Relaxed structures: Fd-3m Si(100) on Pm-3m CsAu(100)

5 cells of Si(100) on 4 of CsAu(100), with [031] along [001]; the film is strained by −1.9% and −1.9% in the plane and +1.8% along its normal. The learned potential PET-MAD placed the film on the substrate, for up to three pairs of terminations. DFT then relaxed up to 6 Å on each side of the interface, with the rest of the substrate held and the rest of the film rigid, and the same atoms of each slab alone.

The interface (Au24Cs24H10Si85), relaxed in r2SCAN+rVV10:
143
Lattice="0 8.4195 0 -8.4195 0 0 0 0 64" pbc="T T F"
Au -6.326 2.104 7.543
Au -2.116 6.314 7.543
Cs -4.205 0.004 9.25
Cs -8.414 4.213 9.25
Cs -4.211 4.207 9.253
Cs -0.001 8.416 9.253
Au -2.111 2.107 11.323
Au -6.321 6.317 11.323
Au -6.321 2.103 11.425
Au -2.111 6.313 11.425
Cs -4.21 0 13.447
Cs 0 0 13.447
Cs -4.21 4.21 13.447
Cs 0 4.21 13.447
Au -6.315 2.105 15.552
Au -2.105 2.105 15.552
Au -6.315 6.315 15.552
Au -2.105 6.315 15.552
Cs -4.21 0 17.657
Cs 0 0 17.657
Cs -4.21 4.21 17.657
Cs 0 4.21 17.657
Au -6.315 2.105 19.762
Au -2.105 2.105 19.762
Au -6.315 6.315 19.762
Au -2.105 6.315 19.762
Cs -4.21 0 21.866
Cs 0 0 21.866
Cs -4.21 4.21 21.866
Cs 0 4.21 21.866
Au -6.315 2.105 23.971
Au -2.105 2.105 23.971
Au -6.315 6.315 23.971
Au -2.105 6.315 23.971
Cs -4.21 0 26.076
Cs 0 0 26.076
Cs -4.21 4.21 26.076
Cs 0 4.21 26.076
Au -1.966 6.366 28.125
Au -1.979 2.04 28.183
Au -6.466 2.098 28.228
Au -6.504 6.296 28.205
Cs -4.081 4.253 29.879
Cs -4.356 8.337 30.174
Cs -0.201 8.361 30.506
Cs -8.322 4.206 30.728
Au -5.716 6.075 32.544
Au -3.488 2.125 32.668
Si -1.621 6.346 33.33
Si -4.655 4.097 33.414
Si -7.649 1.785 33.473
Si -2.653 0.088 33.724
Si -6.599 8.024 33.675
Si -1.146 1.508 34.809
Si -6.298 3.183 34.791
Si -2.984 5.032 34.755
Si -8.174 6.684 34.779
Si -4.646 8.294 34.942
Si -2.076 3.274 36.079
Si -7.244 4.931 36.079
Si -5.415 1.613 36.277
Si -3.882 6.557 36.279
Si -0.439 8.284 36.326
Si -0.446 4.095 37.547
Si -7.137 0.746 37.606
Si -3.718 2.46 37.581
Si -5.591 5.731 37.578
Si -2.175 7.445 37.609
Si -2.972 0.726 38.965
Si -8.024 2.41 38.965
Si -4.656 4.094 38.965
Si -1.288 5.778 38.965
Si -6.34 7.462 38.965
Si -1.288 1.568 40.347
Si -6.34 3.252 40.347
Si -2.972 4.936 40.347
Si -8.024 6.62 40.347
Si -4.656 8.304 40.347
Si -5.498 1.568 41.729
Si -2.13 3.252 41.729
Si -7.182 4.936 41.729
Si -3.814 6.62 41.729
Si -0.446 8.304 41.729
Si -7.182 0.726 43.11
Si -3.814 2.41 43.11
Si -0.446 4.094 43.11
Si -5.498 5.778 43.11
Si -2.13 7.462 43.11
Si -2.972 0.726 44.492
Si -8.024 2.41 44.492
Si -4.656 4.094 44.492
Si -1.288 5.778 44.492
Si -6.34 7.462 44.492
Si -1.288 1.568 45.873
Si -6.34 3.252 45.873
Si -2.972 4.936 45.873
Si -8.024 6.62 45.873
Si -4.656 8.304 45.873
Si -5.498 1.568 47.255
Si -2.13 3.252 47.255
Si -7.182 4.936 47.255
Si -3.814 6.62 47.255
Si -0.446 8.304 47.255
Si -7.182 0.726 48.636
Si -3.814 2.41 48.636
Si -0.446 4.094 48.636
Si -5.498 5.778 48.636
Si -2.13 7.462 48.636
Si -2.972 0.726 50.018
Si -8.024 2.41 50.018
Si -4.656 4.094 50.018
Si -1.288 5.778 50.018
Si -6.34 7.462 50.018
Si -1.289 1.571 51.396
Si -6.341 3.255 51.396
Si -2.973 4.939 51.396
Si -8.024 6.623 51.396
Si -4.657 8.306 51.396
Si -5.496 1.572 52.775
Si -2.128 3.256 52.775
Si -7.18 4.94 52.775
Si -3.812 6.624 52.775
Si -0.444 8.308 52.775
Si -7.18 0.732 54.151
Si -3.812 2.416 54.151
Si -0.445 4.1 54.151
Si -5.496 5.784 54.151
Si -2.128 7.468 54.151
Si -2.97 0.732 55.505
Si -8.022 2.416 55.505
Si -4.654 4.099 55.505
Si -1.287 5.783 55.505
Si -6.338 7.467 55.505
H -3.972 0.232 56.449
H -1.969 1.235 56.446
H -0.604 1.916 56.449
H -7.02 2.919 56.446
H -5.656 3.6 56.449
H -3.652 4.603 56.446
H -2.288 5.284 56.449
H -0.285 6.287 56.446
H -7.34 6.968 56.449
H -5.336 7.971 56.446

The strained slab of Fd-3m Si(100) alone (H10Si85), relaxed in r2SCAN+rVV10:
95
Lattice="0 8.4195 0 -8.4195 0 0 0 0 38.4" pbc="T T F"
Si -8.222 2.884 7.676
Si -5.967 6.777 7.687
Si -4.442 3.604 7.796
Si -3.426 1.579 8.325
Si -0.789 4.861 8.386
Si -1.238 1.679 9.106
Si -6.356 3.209 9.115
Si -7.853 6.617 9.083
Si -4.811 8.282 9.085
Si -2.977 4.808 9.162
Si -3.782 6.612 10.437
Si -0.45 8.286 10.416
Si -5.617 1.518 10.547
Si -7.071 4.904 10.548
Si -2.129 3.211 10.661
Si -7.253 0.664 11.926
Si -3.884 2.356 11.922
Si -0.389 4.088 11.928
Si -5.429 5.796 11.911
Si -2.11 7.449 11.856
Si -2.969 0.703 13.288
Si -8.02 2.387 13.288
Si -4.652 4.071 13.288
Si -1.285 5.755 13.288
Si -6.336 7.439 13.288
Si -1.285 1.545 14.669
Si -6.336 3.229 14.669
Si -2.969 4.913 14.669
Si -8.02 6.597 14.669
Si -4.652 8.281 14.669
Si -5.494 1.545 16.051
Si -2.127 3.229 16.051
Si -7.178 4.913 16.051
Si -3.81 6.597 16.051
Si -0.443 8.281 16.051
Si -7.178 0.703 17.433
Si -3.81 2.387 17.433
Si -0.443 4.071 17.433
Si -5.494 5.755 17.433
Si -2.127 7.439 17.433
Si -2.969 0.703 18.814
Si -8.02 2.387 18.814
Si -4.652 4.071 18.814
Si -1.285 5.755 18.814
Si -6.336 7.439 18.814
Si -1.285 1.545 20.196
Si -6.336 3.229 20.196
Si -2.969 4.913 20.196
Si -8.02 6.597 20.196
Si -4.652 8.281 20.196
Si -5.494 1.545 21.577
Si -2.127 3.229 21.577
Si -7.178 4.913 21.577
Si -3.81 6.597 21.577
Si -0.443 8.281 21.577
Si -7.178 0.703 22.959
Si -3.81 2.387 22.959
Si -0.443 4.071 22.959
Si -5.494 5.755 22.959
Si -2.127 7.439 22.959
Si -2.969 0.703 24.34
Si -8.02 2.387 24.34
Si -4.652 4.071 24.34
Si -1.285 5.755 24.34
Si -6.336 7.439 24.34
Si -1.286 1.548 25.718
Si -6.337 3.232 25.718
Si -2.969 4.915 25.718
Si -8.021 6.599 25.718
Si -4.653 8.283 25.718
Si -5.492 1.549 27.097
Si -2.125 3.233 27.097
Si -7.176 4.917 27.097
Si -3.809 6.601 27.097
Si -0.441 8.284 27.097
Si -7.177 0.709 28.474
Si -3.809 2.393 28.474
Si -0.441 4.077 28.474
Si -5.493 5.761 28.474
Si -2.125 7.445 28.474
Si -2.967 0.708 29.827
Si -8.019 2.392 29.827
Si -4.651 4.076 29.827
Si -1.283 5.76 29.827
Si -6.335 7.444 29.827
H -3.969 0.209 30.771
H -1.965 1.212 30.768
H -0.601 1.893 30.771
H -7.017 2.896 30.768
H -5.653 3.576 30.771
H -3.649 4.58 30.768
H -2.285 5.26 30.771
H -0.281 6.263 30.768
H -7.337 6.944 30.771
H -5.333 7.947 30.768

The interface (Au24Cs24H10Si85), relaxed in r2SCAN+rVV10:
143
Lattice="0 8.4195 0 -8.4195 0 0 0 0 64" pbc="T T F"
Cs -4.191 4.191 6.779
Cs -8.401 8.401 6.779
Au -6.322 2.116 8.649
Au -2.093 2.095 8.65
Au -6.303 6.305 8.65
Au -2.112 6.326 8.649
Cs -4.208 0.001 10.582
Cs -8.418 4.21 10.582
Cs -4.203 4.207 10.77
Cs -8.413 8.416 10.77
Au -6.315 2.105 12.738
Au -2.105 2.105 12.738
Au -6.315 6.315 12.738
Au -2.105 6.315 12.738
Cs -4.21 0 14.843
Cs 0 0 14.843
Cs -4.21 4.21 14.843
Cs 0 4.21 14.843
Au -6.315 2.105 16.948
Au -2.105 2.105 16.948
Au -6.315 6.315 16.948
Au -2.105 6.315 16.948
Cs -4.21 0 19.053
Cs 0 0 19.053
Cs -4.21 4.21 19.053
Cs 0 4.21 19.053
Au -6.315 2.105 21.158
Au -2.105 2.105 21.158
Au -6.315 6.315 21.158
Au -2.105 6.315 21.158
Cs -4.21 0 23.263
Cs 0 0 23.263
Cs -4.21 4.21 23.263
Cs 0 4.21 23.263
Au -6.315 2.105 25.367
Au -2.105 2.105 25.367
Au -6.315 6.315 25.367
Au -2.105 6.315 25.367
Cs -8.383 4.207 27.398
Cs -4.226 8.412 27.406
Cs -8.404 0.028 27.547
Cs -4.261 4.254 27.634
Au -2.101 2.144 29.396
Au -2.002 6.295 29.457
Au -6.306 2.066 29.554
Au -6.426 6.391 29.592
Cs -4.021 8.399 31.404
Cs -0.079 4.156 31.515
Si -1.071 1.197 34.011
Si -6.076 2.831 34.102
Si -3.422 5.725 34.242
Si -0.155 7.604 34.745
Si -5.087 0.886 34.798
Si -4.574 4.084 35.44
Si -1.425 5.781 35.44
Si -2.871 0.826 35.508
Si -7.976 2.352 35.456
Si -6.395 7.554 35.53
Si -0.402 4.127 36.782
Si -5.499 5.788 36.813
Si -3.693 2.522 36.931
Si -2.201 7.505 36.912
Si -7.194 0.82 37.025
Si -7.18 4.975 38.236
Si -5.421 1.644 38.29
Si -2.025 3.337 38.294
Si -3.858 6.629 38.277
Si -0.477 8.33 38.308
Si -1.269 1.614 39.66
Si -6.321 3.298 39.66
Si -2.953 4.982 39.66
Si -8.004 6.666 39.66
Si -4.637 8.35 39.66
Si -2.953 0.772 41.042
Si -8.004 2.456 41.042
Si -4.637 4.14 41.042
Si -1.269 5.824 41.042
Si -6.321 7.508 41.042
Si -7.162 0.772 42.423
Si -3.795 2.456 42.423
Si -0.427 4.14 42.423
Si -5.479 5.824 42.423
Si -2.111 7.508 42.423
Si -5.479 1.614 43.805
Si -2.111 3.298 43.805
Si -7.162 4.982 43.805
Si -3.795 6.666 43.805
Si -0.427 8.35 43.805
Si -1.269 1.614 45.186
Si -6.321 3.298 45.186
Si -2.953 4.982 45.186
Si -8.004 6.666 45.186
Si -4.637 8.35 45.186
Si -2.953 0.772 46.568
Si -8.004 2.456 46.568
Si -4.637 4.14 46.568
Si -1.269 5.824 46.568
Si -6.321 7.508 46.568
Si -7.162 0.772 47.95
Si -3.795 2.456 47.95
Si -0.427 4.14 47.95
Si -5.479 5.824 47.95
Si -2.111 7.508 47.95
Si -5.479 1.614 49.331
Si -2.111 3.298 49.331
Si -7.162 4.982 49.331
Si -3.795 6.666 49.331
Si -0.427 8.35 49.331
Si -1.269 1.614 50.712
Si -6.321 3.298 50.712
Si -2.953 4.982 50.712
Si -8.004 6.666 50.712
Si -4.637 8.35 50.712
Si -2.954 0.775 52.09
Si -8.005 2.459 52.09
Si -4.638 4.143 52.09
Si -1.27 5.827 52.09
Si -6.321 7.511 52.09
Si -7.161 0.776 53.469
Si -3.793 2.46 53.469
Si -0.425 4.144 53.469
Si -5.477 5.828 53.469
Si -2.109 7.512 53.469
Si -5.477 1.62 54.846
Si -2.109 3.304 54.846
Si -7.161 4.988 54.846
Si -3.793 6.672 54.846
Si -0.425 8.356 54.846
Si -1.267 1.62 56.2
Si -6.319 3.304 56.2
Si -2.951 4.987 56.2
Si -8.003 6.671 56.2
Si -4.635 8.355 56.2
H -3.633 0.439 57.141
H -2.269 1.12 57.143
H -0.266 2.123 57.141
H -7.321 2.804 57.143
H -5.317 3.807 57.141
H -3.953 4.488 57.143
H -1.949 5.491 57.141
H -0.585 6.172 57.143
H -7.001 7.175 57.141
H -5.637 7.856 57.143
